Relaxed structures from a DFT study of the reaction O-H* + NbF5 → O-NbF4* + HF (first ligand exchange) on α-cristobalite SiO2(101) with 4.9 single silanols per nm²

They can include metastable forms, forms that only their symmetry keeps from distorting, and reference structures, such as a clean host or a free molecule. Many lattices were held, and may come from another functional. Learned potentials proposed many of the starting structures, and made any amorphous part.

A slab (5 F, 16 H, 1 Nb, 64 O and 32 Si atoms), relaxed in r2SCAN+rVV10 with the first 40 atoms held:
118
Lattice="12.8567 0 0 -2.0524 12.6918 0 0 0 25" pbc="T T F"
H 7.08 2.814 6
H 3.353 5.987 6
H -0.375 9.16 6
H 8.755 12.333 6
H 1.73 0.184 6.474
H 10.859 3.357 6.474
H 7.132 6.53 6.474
H 3.405 9.703 6.474
O 5.86 1.102 7.332
O 2.133 4.275 7.332
O 11.262 7.448 7.332
O 7.535 10.621 7.332
Si 6.589 2.542 7.355
Si 2.862 5.715 7.355
Si -0.866 8.888 7.355
Si 8.264 12.061 7.355
Si 2.254 0.294 7.843
O 9.266 0.518 7.774
Si 11.383 3.467 7.843
O 5.539 3.691 7.774
Si 7.656 6.64 7.843
O 1.812 6.864 7.774
Si 3.929 9.813 7.843
O 10.942 10.037 7.774
O 0 2.816 7.898
O 9.129 5.989 7.898
O 5.402 9.162 7.898
O 1.675 12.335 7.898
Si 5.232 0.017 8.345
O 2.383 1.84 8.29
Si 1.505 3.19 8.345
O 11.512 5.013 8.29
Si 10.634 6.363 8.345
O 7.785 8.186 8.29
Si 6.907 9.536 8.345
O 4.058 11.358 8.29
O 7.806 2.577 8.414
O 4.078 5.75 8.414
O 0.351 8.923 8.414
O 9.48 12.096 8.414
Si 5.382 4.893 8.848
Si 1.65 8.062 8.848
Si 9.103 1.719 8.853
O 10.41 2.67 8.867
O 6.679 5.854 8.862
O 2.949 9.025 8.868
Si 10.782 11.238 8.853
O -0.772 12.194 8.869
O 5.214 0.679 9.814
O 1.538 3.806 9.838
O 10.671 7.02 9.816
O 6.901 10.193 9.823
O 5.227 4.294 10.336
O 1.452 7.452 10.33
O 8.886 1.147 10.352
O 10.614 10.658 10.353
O 9.267 5.324 11.226
Si 4.61 0.495 11.291
O 0.099 2.178 11.313
Si 0.902 3.586 11.303
Si 10.018 6.758 11.263
O 5.465 8.557 11.274
Si 6.267 9.959 11.289
O 1.807 11.743 11.356
O -0.115 4.804 11.616
O 8.98 7.946 11.605
O 3.582 1.674 11.664
O 5.255 11.166 11.667
Si 1.981 7.648 11.847
Si 9.434 1.347 11.864
Si 5.739 4.554 11.853
Si 11.09 10.851 11.89
O 10.895 0.687 12.018
O 7.2 3.916 12.11
O 3.446 7.02 12.054
O -0.274 10.252 12.115
O 9.584 2.907 12.248
O 5.883 6.13 12.162
O 2.12 9.234 12.164
O 5.836 0.555 12.334
Si 1.274 10.581 12.329
O -1.638 12.41 12.288
Si 12.417 1.089 12.382
O 2.056 3.624 12.433
Si 8.747 4.286 12.365
O 11.187 6.797 12.381
Si 4.975 7.45 12.36
O 7.461 9.967 12.377
Si 8.759 9.076 12.748
Si 3.42 2.825 12.816
O 4.672 3.841 12.82
Si -0.353 5.935 12.752
O 0.928 6.924 12.836
O 10.05 10.053 12.827
Si 5.051 12.339 12.758
O 8.411 0.588 12.871
O 8.973 4.966 13.828
O -0.281 1.732 13.867
O 5.081 8.031 13.864
O 1.59 11.117 13.894
H 2.546 11.294 14.042
H 9.879 4.93 14.169
O -0.721 5.242 14.178
H 5.959 8.209 14.222
O 8.408 8.377 14.171
O 4.636 11.617 14.165
O 3.371 2.216 14.301
H 8.76 7.495 14.338
H 0.168 1.178 14.518
H -0.211 4.471 14.45
H 2.723 1.546 14.551
F -0.703 10.274 14.941
H 4.661 12.135 14.976
F 1.759 0.156 15.168
Nb 0.565 11.259 15.883
F 2.122 12.283 16.114
F 1.492 9.716 16.338
F -0.255 11.466 17.513

A slab (5 F, 16 H, 1 Nb, 64 O and 32 Si atoms), relaxed in r2SCAN+rVV10 with the first 40 atoms held:
118
Lattice="12.8567 0 0 -2.0524 12.6918 0 0 0 25" pbc="T T F"
H 7.08 2.814 6
H 3.353 5.987 6
H -0.375 9.16 6
H 8.755 12.333 6
H 1.73 0.184 6.474
H 10.859 3.357 6.474
H 7.132 6.53 6.474
H 3.405 9.703 6.474
O 5.86 1.102 7.332
O 2.133 4.275 7.332
O 11.262 7.448 7.332
O 7.535 10.621 7.332
Si 6.589 2.542 7.355
Si 2.862 5.715 7.355
Si -0.866 8.888 7.355
Si 8.264 12.061 7.355
Si 2.254 0.294 7.843
O 9.266 0.518 7.774
Si 11.383 3.467 7.843
O 5.539 3.691 7.774
Si 7.656 6.64 7.843
O 1.812 6.864 7.774
Si 3.929 9.813 7.843
O 10.942 10.037 7.774
O 0 2.816 7.898
O 9.129 5.989 7.898
O 5.402 9.162 7.898
O 1.675 12.335 7.898
Si 5.232 0.017 8.345
O 2.383 1.84 8.29
Si 1.505 3.19 8.345
O 11.512 5.013 8.29
Si 10.634 6.363 8.345
O 7.785 8.186 8.29
Si 6.907 9.536 8.345
O 4.058 11.358 8.29
O 7.806 2.577 8.414
O 4.078 5.75 8.414
O 0.351 8.923 8.414
O 9.48 12.096 8.414
Si 10.773 11.237 8.846
Si 9.106 1.719 8.853
O 10.41 2.672 8.868
Si 5.383 4.896 8.851
O 6.682 5.853 8.863
Si 1.651 8.063 8.852
O 2.951 9.025 8.866
O -0.773 12.185 8.871
O 5.216 0.639 9.841
O 1.534 3.791 9.843
O 10.679 7.01 9.82
O 6.943 10.202 9.814
O 1.474 7.462 10.341
O 10.504 10.648 10.324
O 8.912 1.138 10.352
O 5.228 4.335 10.353
O 9.326 5.256 11.215
O 5.521 8.484 11.174
Si 4.607 0.425 11.321
O 0.162 2.113 11.338
Si 0.929 3.542 11.319
Si 10.047 6.705 11.268
Si 6.31 9.892 11.257
O 1.775 11.699 11.357
O 8.979 7.862 11.628
O 3.621 1.627 11.73
O -0.111 4.737 11.652
O 5.267 11.063 11.659
Si 11.073 10.769 11.83
Si 9.467 1.304 11.866
Si 5.75 4.555 11.873
Si 1.987 7.659 11.865
O -0.31 10.112 11.877
O 10.933 0.66 12.028
O 7.217 3.917 12.089
O 3.47 7.058 12.076
O 2.102 9.23 12.228
O 9.577 2.854 12.294
O 5.887 6.121 12.26
Si 5.005 7.468 12.336
Si 1.178 10.548 12.324
O -1.617 12.314 12.281
O 5.84 0.438 12.378
Si 12.471 1.012 12.394
O 2.098 3.605 12.428
Si 8.767 4.251 12.367
O 11.216 6.756 12.383
O 7.479 9.902 12.37
Si 5.087 12.255 12.72
O 8.44 0.496 12.837
O 4.701 3.818 12.833
Si -0.327 5.893 12.767
O 0.959 6.874 12.833
Si 8.774 9.008 12.755
O 10.073 9.972 12.822
Si 3.448 2.803 12.853
O 8.983 4.958 13.819
O 5.19 8.227 13.772
O -0.201 1.628 13.886
O 1.167 11.069 13.852
H 9.878 4.9 14.184
O -0.698 5.238 14.21
H 6.064 8.136 14.179
O 8.394 8.33 14.183
O 4.745 11.562 14.203
H 4.84 10.598 14.273
O 3.386 2.27 14.358
H 8.775 7.467 14.384
H 0.223 1.072 14.55
H -0.145 4.524 14.543
H 2.825 1.544 14.663
H 3.698 12.041 14.915
F 2.889 12.44 15.433
F 2.128 0.155 15.468
Nb 1.107 11.228 15.75
F 2.415 9.899 15.928
F -0.351 10.145 16.052
F 1.376 11.812 17.502

A slab (5 F, 16 H, 1 Nb, 64 O and 32 Si atoms), relaxed in r2SCAN+rVV10 with the first 40 atoms held:
118
Lattice="12.8567 0 0 -2.0524 12.6918 0 0 0 25" pbc="T T F"
H 7.08 2.814 6
H 3.353 5.987 6
H -0.375 9.16 6
H 8.755 12.333 6
H 1.73 0.184 6.474
H 10.859 3.357 6.474
H 7.132 6.53 6.474
H 3.405 9.703 6.474
O 5.86 1.102 7.332
O 2.133 4.275 7.332
O 11.262 7.448 7.332
O 7.535 10.621 7.332
Si 6.589 2.542 7.355
Si 2.862 5.715 7.355
Si -0.866 8.888 7.355
Si 8.264 12.061 7.355
Si 2.254 0.295 7.843
O 9.267 0.518 7.774
Si 11.383 3.467 7.843
O 5.539 3.691 7.774
Si 7.656 6.64 7.843
O 1.812 6.864 7.774
Si 3.929 9.813 7.843
O 10.941 10.037 7.774
O 0 2.816 7.898
O 9.129 5.989 7.898
O 5.402 9.162 7.898
O 1.675 12.335 7.898
Si 5.232 0.017 8.345
O 2.383 1.84 8.29
Si 1.505 3.19 8.345
O 11.512 5.013 8.29
Si 10.634 6.363 8.345
O 7.785 8.186 8.29
Si 6.907 9.536 8.345
O 4.058 11.358 8.29
O 7.806 2.577 8.414
O 4.078 5.75 8.414
O 0.351 8.923 8.414
O 9.481 12.096 8.414
Si 9.108 1.72 8.853
O 10.409 2.676 8.867
Si 5.379 4.896 8.857
O 6.684 5.848 8.864
Si 1.649 8.066 8.855
O 2.954 9.02 8.866
Si 10.774 11.236 8.851
O -0.774 12.187 8.867
O 5.238 0.622 9.845
O 1.535 3.816 9.831
O 10.665 7.004 9.822
O 6.957 10.184 9.817
O 10.514 10.655 10.333
O 8.924 1.151 10.358
O 5.195 4.361 10.372
O 1.451 7.504 10.358
O 0.116 2.111 11.237
O 9.243 5.294 11.216
O 5.498 8.469 11.17
Si 6.285 9.883 11.241
Si 4.574 0.377 11.297
Si 0.877 3.542 11.275
Si 10.003 6.726 11.261
O 1.711 11.669 11.282
O -0.16 4.736 11.611
O 8.958 7.908 11.604
O 5.236 11.07 11.578
O 3.609 1.615 11.657
Si 9.416 1.341 11.892
Si 5.672 4.556 11.911
Si 1.921 7.691 11.898
Si 11.036 10.812 11.856
O -0.355 10.156 11.977
O 10.887 0.736 12.13
O 7.147 3.947 12.138
O 3.409 7.101 12.11
O 9.5 2.896 12.309
O 5.78 6.116 12.341
O 2.025 9.247 12.327
O -1.669 12.367 12.267
O 5.765 0.354 12.405
Si 12.445 1.076 12.379
O 2.03 3.574 12.408
Si 8.699 4.296 12.382
O 11.164 6.75 12.385
Si 4.946 7.496 12.353
O 7.42 9.905 12.386
Si 1.144 10.605 12.378
Si -0.383 5.871 12.749
Si 5.055 12.219 12.689
O 8.364 0.516 12.818
Si 3.367 2.748 12.797
O 4.63 3.759 12.85
O 0.896 6.86 12.833
Si 8.736 9.03 12.755
O 10.007 10.026 12.829
O -0.178 1.76 13.838
O 8.931 5.021 13.824
O 5.137 8.32 13.761
O 1.203 11.318 13.822
H 4.917 10.405 14.031
O 4.858 11.379 14.124
H 0.712 1.673 14.209
O 3.037 2.086 14.236
H 9.831 4.963 14.18
O -0.747 5.162 14.169
H 5.996 8.218 14.199
O 8.377 8.309 14.166
H -0.359 4.297 14.349
H 8.692 7.405 14.296
H 3.679 1.475 14.624
H 1.693 10.932 14.561
F 5.235 0.516 15.349
F 2.913 10.679 15.868
F 7.767 0.434 16.011
Nb 4.296 11.944 16.228
F 5.433 10.503 16.562
F 3.835 12.344 17.959

A slab (5 F, 16 H, 1 Nb, 64 O and 32 Si atoms), relaxed in r2SCAN+rVV10 with the first 40 atoms held:
118
Lattice="12.8567 0 0 -2.0524 12.6918 0 0 0 25" pbc="T T F"
H 7.08 2.814 6
H 3.353 5.987 6
H -0.375 9.16 6
H 8.755 12.333 6
H 1.73 0.184 6.474
H 10.859 3.357 6.474
H 7.132 6.53 6.474
H 3.405 9.703 6.474
O 5.86 1.102 7.332
O 2.133 4.275 7.332
O 11.262 7.448 7.332
O 7.535 10.621 7.332
Si 6.589 2.542 7.355
Si 2.862 5.715 7.355
Si -0.866 8.888 7.355
Si 8.264 12.061 7.355
Si 2.254 0.295 7.843
O 9.267 0.518 7.774
Si 11.383 3.467 7.843
O 5.539 3.691 7.774
Si 7.656 6.64 7.843
O 1.812 6.864 7.774
Si 3.929 9.813 7.843
O 10.941 10.037 7.774
O 0 2.816 7.898
O 9.129 5.989 7.898
O 5.402 9.162 7.898
O 1.675 12.335 7.898
Si 5.232 0.017 8.345
O 2.383 1.84 8.29
Si 1.505 3.19 8.345
O 11.512 5.013 8.29
Si 10.634 6.363 8.345
O 7.785 8.186 8.29
Si 6.907 9.536 8.345
O 4.058 11.358 8.29
O 7.806 2.577 8.414
O 4.078 5.75 8.414
O 0.351 8.923 8.414
O 9.481 12.096 8.414
Si 1.651 8.063 8.848
Si 9.103 1.718 8.855
O 10.408 2.671 8.867
Si 5.38 4.893 8.852
O 6.681 5.851 8.864
O 2.949 9.025 8.866
Si 10.783 11.237 8.855
O -0.773 12.196 8.866
O 5.213 0.679 9.818
O 1.52 3.825 9.826
O 10.652 7.01 9.823
O 6.934 10.193 9.816
O 1.466 7.46 10.336
O 8.88 1.146 10.351
O 5.206 4.321 10.351
O 10.631 10.642 10.353
O 5.437 8.563 11.219
Si 4.558 0.502 11.276
O 0.019 2.238 11.287
Si 0.845 3.63 11.276
O 9.21 5.359 11.258
Si 9.983 6.782 11.271
Si 6.245 9.965 11.251
O 1.715 11.772 11.303
O 3.562 1.71 11.643
O -0.153 4.867 11.572
O 8.966 7.997 11.593
O 5.232 11.185 11.566
Si 9.379 1.351 11.881
Si 5.683 4.573 11.881
Si 1.944 7.696 11.864
Si 11.059 10.9 11.896
O 10.847 0.726 12.08
O 3.415 7.103 12.138
O 7.144 3.948 12.151
O 5.818 6.148 12.212
O 2.065 9.286 12.154
O -0.322 10.308 12.226
O -1.677 12.473 12.207
O 9.505 2.916 12.256
Si 1.236 10.642 12.346
O 5.75 0.509 12.368
Si 12.38 1.141 12.379
O 2.005 3.675 12.4
Si 8.696 4.308 12.391
O 11.143 6.825 12.401
Si 4.96 7.505 12.361
O 7.398 9.977 12.386
Si -0.387 5.963 12.744
Si 8.726 9.12 12.741
Si 4.991 12.299 12.716
Si 3.337 2.844 12.797
O 4.615 3.838 12.839
O 0.883 6.965 12.836
O 9.992 10.125 12.831
O 8.337 0.565 12.851
O 5.186 8.189 13.822
O -0.277 1.769 13.86
O 8.939 4.971 13.858
O 1.639 11.217 13.866
H 2.612 11.345 13.995
O 4.513 11.552 14.094
O 3.009 2.217 14.24
H 9.846 4.924 14.193
O -0.732 5.229 14.154
H 6.088 8.138 14.173
O 8.365 8.41 14.16
H 4.928 10.717 14.345
H 0.383 1.327 14.413
H -0.245 4.428 14.381
H 8.824 7.595 14.391
H 3.596 1.638 14.74
F -0.629 12.373 15.032
F -0.191 9.792 15.243
F 3.824 0.169 15.929
Nb 0.681 11.305 15.896
F 2.2 10.308 16.328
F -0.029 11.395 17.589

A slab (5 F, 16 H, 1 Nb, 64 O and 32 Si atoms), relaxed in r2SCAN+rVV10 with the first 40 atoms held:
118
Lattice="12.8567 0 0 -2.0524 12.6918 0 0 0 25" pbc="T T F"
H 7.08 2.814 6
H 3.353 5.987 6
H -0.375 9.16 6
H 8.755 12.333 6
H 1.73 0.184 6.474
H 10.859 3.357 6.474
H 7.132 6.53 6.474
H 3.405 9.703 6.474
O 5.86 1.102 7.332
O 2.133 4.275 7.332
O 11.262 7.448 7.332
O 7.535 10.621 7.332
Si 6.589 2.542 7.355
Si 2.862 5.715 7.355
Si -0.866 8.888 7.355
Si 8.264 12.061 7.355
Si 2.254 0.295 7.843
O 9.267 0.518 7.774
Si 11.383 3.467 7.843
O 5.539 3.691 7.774
Si 7.656 6.64 7.843
O 1.812 6.864 7.774
Si 3.929 9.813 7.843
O 10.941 10.037 7.774
O 0 2.816 7.898
O 9.129 5.989 7.898
O 5.402 9.162 7.898
O 1.675 12.335 7.898
Si 5.232 0.017 8.345
O 2.383 1.84 8.29
Si 1.505 3.19 8.345
O 11.512 5.013 8.29
Si 10.634 6.363 8.345
O 7.785 8.186 8.29
Si 6.907 9.536 8.345
O 4.058 11.358 8.29
O 7.806 2.577 8.414
O 4.078 5.75 8.414
O 0.351 8.923 8.414
O 9.481 12.096 8.414
Si 5.382 4.894 8.849
Si 1.651 8.064 8.85
Si 9.102 1.718 8.855
O 10.409 2.669 8.867
O 6.681 5.853 8.863
O 2.95 9.026 8.867
Si 10.781 11.239 8.853
O -0.771 12.193 8.868
O 5.213 0.664 9.824
O 1.528 3.8 9.84
O 10.66 7.008 9.822
O 6.939 10.193 9.815
O 5.217 4.321 10.346
O 1.465 7.471 10.342
O 8.869 1.147 10.35
O 10.596 10.661 10.351
O 9.258 5.301 11.235
O 5.437 8.546 11.195
Si 6.25 9.946 11.247
Si 4.583 0.486 11.293
O 0.058 2.177 11.299
Si 0.872 3.579 11.297
Si 9.999 6.742 11.266
O 1.749 11.749 11.346
O -0.136 4.806 11.603
O 8.952 7.927 11.6
O 5.238 11.16 11.574
O 3.577 1.688 11.653
Si 9.384 1.32 11.878
Si 5.706 4.574 11.872
Si 1.954 7.678 11.871
Si 11.049 10.855 11.893
O 10.855 0.68 12.03
O 7.165 3.94 12.135
O 3.427 7.079 12.121
O -0.319 10.252 12.125
O 5.847 6.15 12.205
O 2.074 9.26 12.209
O 9.519 2.877 12.283
Si 4.97 7.494 12.345
Si 1.221 10.609 12.35
O -1.681 12.414 12.295
O 5.785 0.503 12.368
Si 12.376 1.096 12.381
O 2.019 3.608 12.435
Si 8.72 4.278 12.384
O 11.163 6.793 12.389
O 7.403 9.933 12.38
Si -0.374 5.928 12.75
Si 8.72 9.061 12.737
Si 5.005 12.271 12.731
Si 3.391 2.824 12.816
O 4.628 3.86 12.824
O 0.9 6.926 12.836
O 9.996 10.052 12.814
O 8.364 0.522 12.857
O 8.958 4.974 13.837
O 5.188 8.192 13.801
O 12.539 1.761 13.854
O 1.508 11.185 13.904
H 2.453 11.414 14.062
O 4.535 11.521 14.105
H 9.862 4.922 14.182
O -0.732 5.22 14.171
H 6.085 8.133 14.162
O 8.36 8.356 14.159
O 3.344 2.207 14.296
H 4.911 10.654 14.303
H -0.25 4.421 14.412
H 8.763 7.501 14.352
H 0.13 1.216 14.515
H 2.679 1.558 14.558
F -0.807 10.331 14.895
F 1.644 0.204 15.182
Nb 0.443 11.296 15.889
F 1.969 12.333 16.158
F 1.368 9.743 16.319
F -0.415 11.454 17.505

A slab (5 F, 16 H, 1 Nb, 64 O and 32 Si atoms), relaxed in r2SCAN+rVV10 with the first 40 atoms held:
118
Lattice="12.8567 0 0 -2.0524 12.6918 0 0 0 25" pbc="T T F"
H 7.08 2.814 6
H 3.353 5.987 6
H -0.375 9.16 6
H 8.755 12.333 6
H 1.73 0.184 6.474
H 10.859 3.357 6.474
H 7.132 6.53 6.474
H 3.405 9.703 6.474
O 5.86 1.102 7.332
O 2.133 4.275 7.332
O 11.262 7.448 7.332
O 7.535 10.621 7.332
Si 6.589 2.542 7.355
Si 2.862 5.715 7.355
Si -0.866 8.888 7.355
Si 8.264 12.061 7.355
Si 2.254 0.294 7.843
O 9.266 0.518 7.774
Si 11.383 3.467 7.843
O 5.539 3.691 7.774
Si 7.656 6.64 7.843
O 1.812 6.864 7.774
Si 3.929 9.813 7.843
O 10.942 10.037 7.774
O 0 2.816 7.898
O 9.129 5.989 7.898
O 5.402 9.162 7.898
O 1.675 12.335 7.898
Si 5.232 0.017 8.345
O 2.383 1.84 8.29
Si 1.505 3.19 8.345
O 11.512 5.013 8.29
Si 10.634 6.363 8.345
O 7.785 8.186 8.29
Si 6.907 9.536 8.345
O 4.058 11.358 8.29
O 7.806 2.577 8.414
O 4.078 5.75 8.414
O 0.351 8.923 8.414
O 9.48 12.096 8.414
Si 9.108 1.719 8.854
O 10.409 2.675 8.867
Si 5.379 4.896 8.858
O 6.683 5.848 8.865
Si 1.65 8.066 8.855
O 2.955 9.02 8.866
Si 10.774 11.236 8.851
O -0.774 12.187 8.868
O 5.239 0.625 9.843
O 1.534 3.818 9.831
O 10.664 7.007 9.821
O 6.957 10.186 9.817
O 10.515 10.652 10.332
O 8.925 1.147 10.356
O 5.197 4.362 10.373
O 1.451 7.504 10.357
O 0.115 2.118 11.246
O 9.245 5.298 11.217
O 5.502 8.471 11.174
Si 6.287 9.886 11.242
Si 4.576 0.382 11.297
Si 0.878 3.548 11.278
Si 10.002 6.731 11.26
O 1.713 11.674 11.283
O -0.157 4.745 11.615
O 8.958 7.913 11.605
O 5.238 11.072 11.58
O 3.611 1.619 11.656
Si 9.42 1.341 11.889
Si 5.676 4.557 11.911
Si 1.926 7.694 11.895
Si 11.042 10.812 11.853
O -0.349 10.156 11.974
O 10.89 0.732 12.128
O 7.151 3.948 12.138
O 3.413 7.1 12.106
O 9.506 2.897 12.3
O 5.785 6.117 12.34
O 2.034 9.251 12.322
O -1.661 12.369 12.257
O 5.768 0.36 12.403
Si 12.448 1.074 12.381
O 2.033 3.58 12.409
Si 8.704 4.296 12.38
O 11.166 6.758 12.383
Si 4.95 7.496 12.354
O 7.424 9.912 12.386
Si 1.149 10.607 12.376
Si -0.381 5.882 12.749
Si 5.058 12.224 12.689
O 8.368 0.519 12.818
Si 3.369 2.752 12.797
O 0.899 6.868 12.834
Si 8.739 9.037 12.755
O 10.012 10.03 12.829
O 4.633 3.761 12.851
O -0.178 1.743 13.846
O 8.938 5.014 13.824
O 5.136 8.318 13.764
O 1.206 11.315 13.822
H 4.915 10.413 14.036
O 4.86 11.388 14.127
H 0.713 1.658 14.213
O 3.039 2.089 14.236
H 9.842 4.962 14.172
O -0.753 5.183 14.172
H 5.994 8.215 14.203
O 8.38 8.319 14.168
H 8.709 7.422 14.309
H -0.327 4.345 14.387
H 3.684 1.481 14.624
H 1.698 10.93 14.561
F 5.224 0.521 15.345
F 2.919 10.688 15.873
F 7.759 0.458 16.001
Nb 4.296 11.96 16.227
F 5.443 10.531 16.573
F 3.836 12.368 17.958

A slab (16 H, 64 O and 32 Si atoms), relaxed in r2SCAN+rVV10 with the first 40 atoms held:
112
Lattice="12.8567 0 0 -2.0524 12.6918 0 0 0 25" pbc="T T F"
H 7.08 2.814 6
H 3.353 5.987 6
H -0.375 9.16 6
H 8.755 12.333 6
H 1.73 0.184 6.474
H 10.859 3.357 6.474
H 7.132 6.53 6.474
H 3.405 9.703 6.474
O 5.86 1.102 7.332
O 2.133 4.275 7.332
O 11.262 7.448 7.332
O 7.535 10.621 7.332
Si 6.589 2.542 7.355
Si 2.862 5.715 7.355
Si -0.866 8.888 7.355
Si 8.264 12.061 7.355
Si 2.254 0.294 7.843
O 9.266 0.518 7.774
Si 11.383 3.467 7.843
O 5.539 3.691 7.774
Si 7.656 6.64 7.843
O 1.812 6.864 7.774
Si 3.929 9.813 7.843
O 10.942 10.037 7.774
O 0 2.816 7.898
O 9.129 5.989 7.898
O 5.402 9.162 7.898
O 1.675 12.335 7.898
Si 5.232 0.017 8.345
O 2.383 1.84 8.29
Si 1.505 3.19 8.345
O 11.512 5.013 8.29
Si 10.634 6.363 8.345
O 7.785 8.186 8.29
Si 6.907 9.536 8.345
O 4.058 11.358 8.29
O 7.806 2.577 8.414
O 4.078 5.75 8.414
O 0.351 8.923 8.414
O 9.48 12.096 8.414
Si 9.106 1.72 8.855
O 10.408 2.676 8.867
Si 5.378 4.892 8.854
O 6.681 5.848 8.866
Si 1.651 8.066 8.854
O 2.954 9.021 8.866
Si 10.781 11.239 8.854
O -0.773 12.194 8.867
O 5.25 0.659 9.824
O 1.523 3.836 9.822
O 10.652 7.006 9.823
O 6.921 10.177 9.825
O 8.914 1.151 10.356
O 5.185 4.319 10.353
O 1.457 7.495 10.354
O 10.587 10.667 10.354
O 0.042 2.183 11.231
O 9.168 5.357 11.231
O 5.441 8.53 11.242
O 1.721 11.699 11.234
Si 4.564 0.422 11.259
Si 0.834 3.598 11.256
Si 9.963 6.77 11.257
Si 6.236 9.943 11.263
O 3.548 1.637 11.581
O -0.18 4.812 11.579
O 8.951 7.986 11.58
O 5.227 11.162 11.588
Si 9.371 1.372 11.896
Si 5.64 4.538 11.894
Si 1.912 7.712 11.895
Si 11.044 10.887 11.894
O 10.842 0.769 12.165
O 7.111 3.936 12.161
O 3.382 7.107 12.163
O -0.342 10.284 12.161
O 9.485 2.94 12.266
O 5.753 6.106 12.262
O 2.027 9.28 12.267
O -1.699 12.455 12.264
O 5.717 0.445 12.394
Si 12.391 1.149 12.382
O 1.99 3.618 12.39
Si 8.659 4.322 12.38
O 11.115 6.787 12.394
Si 4.93 7.489 12.385
O 7.393 9.962 12.395
Si 1.207 10.665 12.382
Si 3.312 2.751 12.737
Si -0.416 5.924 12.738
Si 8.718 9.098 12.738
Si 4.991 12.277 12.743
O 8.311 0.587 12.834
O 4.581 3.749 12.833
O 0.85 6.927 12.832
O 9.984 10.1 12.833
O -0.213 1.847 13.834
O 8.902 5.019 13.835
O 5.174 8.172 13.845
O 1.45 11.361 13.837
O 2.953 2.017 14.147
O -0.767 5.187 14.148
O 8.373 8.362 14.15
H 0.699 1.804 14.161
H 9.812 4.976 14.163
H 6.083 8.127 14.175
H 2.359 11.317 14.168
O 4.639 11.554 14.159
H 3.327 1.142 14.305
H -0.393 4.31 14.299
H 8.747 7.485 14.3
H 5.04 10.695 14.34

A slab (4 F, 15 H, 1 Nb, 64 O and 32 Si atoms), relaxed in r2SCAN+rVV10 with the first 40 atoms held:
116
Lattice="12.8567 0 0 -2.0524 12.6918 0 0 0 25" pbc="T T F"
H 7.08 2.814 6
H 3.353 5.987 6
H -0.375 9.16 6
H 8.755 12.333 6
H 1.73 0.184 6.474
H 10.859 3.357 6.474
H 7.132 6.53 6.474
H 3.405 9.703 6.474
O 5.86 1.102 7.332
O 2.133 4.275 7.332
O 11.262 7.448 7.332
O 7.535 10.621 7.332
Si 6.589 2.542 7.355
Si 2.862 5.715 7.355
Si -0.866 8.888 7.355
Si 8.264 12.061 7.355
Si 2.254 0.295 7.843
O 9.267 0.518 7.774
Si 11.383 3.467 7.843
O 5.539 3.691 7.774
Si 7.656 6.64 7.843
O 1.812 6.864 7.774
Si 3.929 9.813 7.843
O 10.941 10.037 7.774
O 0 2.816 7.898
O 9.129 5.989 7.898
O 5.402 9.162 7.898
O 1.675 12.335 7.898
Si 5.232 0.017 8.345
O 2.383 1.84 8.29
Si 1.505 3.19 8.345
O 11.512 5.013 8.29
Si 10.634 6.363 8.345
O 7.785 8.186 8.29
Si 6.907 9.536 8.345
O 4.058 11.358 8.29
O 7.806 2.577 8.414
O 4.078 5.75 8.414
O 0.351 8.923 8.414
O 9.481 12.096 8.414
Si 1.649 8.062 8.847
Si 9.107 1.72 8.853
O 10.408 2.675 8.866
Si 5.377 4.891 8.851
O 6.679 5.849 8.865
O 2.95 9.023 8.868
Si 10.785 11.239 8.853
O -0.772 12.198 8.864
O 5.236 0.673 9.821
O 1.535 3.852 9.811
O 10.631 7.01 9.825
O 6.91 10.169 9.833
O 5.18 4.292 10.336
O 1.436 7.451 10.325
O 8.93 1.137 10.354
O 10.642 10.663 10.356
O 0.084 2.193 11.22
Si 4.571 0.457 11.269
Si 0.858 3.617 11.251
O 9.203 5.378 11.294
Si 9.987 6.796 11.29
O 5.465 8.529 11.293
Si 6.277 9.926 11.295
O 1.755 11.719 11.271
O 3.565 1.655 11.638
O -0.166 4.818 11.577
O 8.986 8.015 11.638
O 5.253 11.144 11.64
Si 1.949 7.65 11.845
Si 9.441 1.377 11.875
Si 5.689 4.516 11.859
Si -1.741 10.9 11.89
O 10.905 0.754 12.13
O 7.15 3.87 12.075
O 3.417 7.017 12.051
O 9.546 2.94 12.235
O 5.833 6.086 12.197
O 2.098 9.229 12.171
O -0.273 10.28 12.183
O -1.608 12.473 12.231
O 5.763 0.467 12.371
Si 12.453 1.148 12.365
O 2.018 3.65 12.375
Si 8.675 4.298 12.388
O 11.176 6.818 12.386
Si 4.95 7.424 12.372
O 7.444 9.97 12.408
Si 1.292 10.607 12.351
Si -0.382 5.927 12.745
Si 5.044 12.334 12.7
O 8.389 0.586 12.84
Si 3.338 2.807 12.77
O 4.634 3.77 12.834
O 0.906 6.91 12.831
Si 8.791 9.143 12.796
O 10.049 10.157 12.838
O -0.178 1.832 13.825
O 1.711 11.192 13.825
O 8.785 4.903 13.884
O 5.205 7.97 13.871
H 0.724 1.797 14.177
O 2.958 2.159 14.204
H 9.664 5.108 14.227
O -0.717 5.198 14.155
O 4.686 11.674 14.194
H -0.388 4.302 14.294
H 4.504 8.444 14.344
O 8.661 8.51 14.273
H 7.88 7.98 14.463
H 3.622 1.648 14.691
H 5.424 11.478 14.787
F 3.255 9.451 15.096
F 4.732 0.465 15.43
Nb 2.747 11.26 15.415
F 1.407 10.967 16.631
F 4.156 11.306 16.667
